Tetragonal Pb4MnSe4Te from first principles

Pb4MnSe4Te was modelled from Cd4MnSe4Te (I-4; itself a constructed crystal) by replacing Cd by Mg, then replacing Mg by Pb.

How was it computed?
VASP relaxed the cell in PBEsol, with PBE PAW potentials (Mn_pv, Se, Te, Pb_d), a 500 eV cutoff, Gaussian smearing of 0.1 eV. A copy was also relaxed with the hybrid HSE06 (our DFT code) and the machine-learned potential PET-OMat-S.

Computing times, on virtual CPUs of a shared AMD EPYC server
Method | k-points | One run
PBEsol (VASP) | 7×7×7 | not given
r2SCAN (our DFT code) | 7×7×7 | 2.4 min on 2 CPUs
HSE06 (our DFT code) | 7×7×7 | 2.1 min on 16 CPUs
PET-OMat-S | n/a | under 1 s on 1 CPU
PBEsol+DMFT (w2dynamics) | 8×8×8 | not given
One run is the wall time to compute the 10-atom cell from scratch, at fixed geometry with those k-points, plus any analysis of its bands, orbitals and charges, which differs between methods. DMFT's k-points and times are for primitive cells, which can have fewer atoms, and one run covers its bands and all the iterations of its loop.

An atom moved by 0.9 Å as the cell relaxed, so its bonds may not be those that it was built with. The cell's proportions changed by 68% as it relaxed. Spin-orbit coupling is left out of the properties listed below, though the crystal holds Pb and Te. The formation energy's elemental references include antiferromagnetic fcc Mn. The spins were started parallel, and another order may lie lower.

What does the calculation predict?
Method | Band gap (eV) | Formation energy (eV/atom) | Spin moment per atom (μB) | Volume per atom (Å³)
PBEsol | 0.25 | −0.380 | 0.50 | 29.00
HSE06 | 1.04 | −0.593 | 0.50 | 30.44
PET-OMat-S | n/a | −0.450 | n/a | 31.23

The PBEsol gap is so narrow that the bands may be crossed or inverted. Dynamical mean-field theory (PBEsol+DMFT in w2dynamics; U = 6 eV and J = 0.76 eV on Mn d; a static U of 3 eV on Se p and 2 eV on Te p) describes the paramagnet at 600 K. Such results depend on U and J, and a gap is typically 0.6 eV off. The paramagnet is an insulator, whose states are 6% Mn d just below the gap and 0% just above. It has a gap of about 1.0 eV and unscreened d moments of up to 4.7 μB.

What is known of its stability?
At 0 K, PBEsol in our DFT code finds no imaginary vibration at the zone centre.

Where are the atoms?
data_Pb4MnSe4Te
_symmetry_space_group_name_H-M 'I-4'
_symmetry_Int_Tables_number 82
_cell_length_a 11.555
_cell_length_b 11.555
_cell_length_c 4.344
_cell_angle_alpha 90
_cell_angle_beta 90
_cell_angle_gamma 90
loop_
_atom_site_label
_atom_site_fract_x
_atom_site_fract_y
_atom_site_fract_z
Mn1 0 0 0
Se1 0.3471 0.3721 0.2652
Pb1 0.0931 0.2892 0.2721
Te1 0.5 0 0.25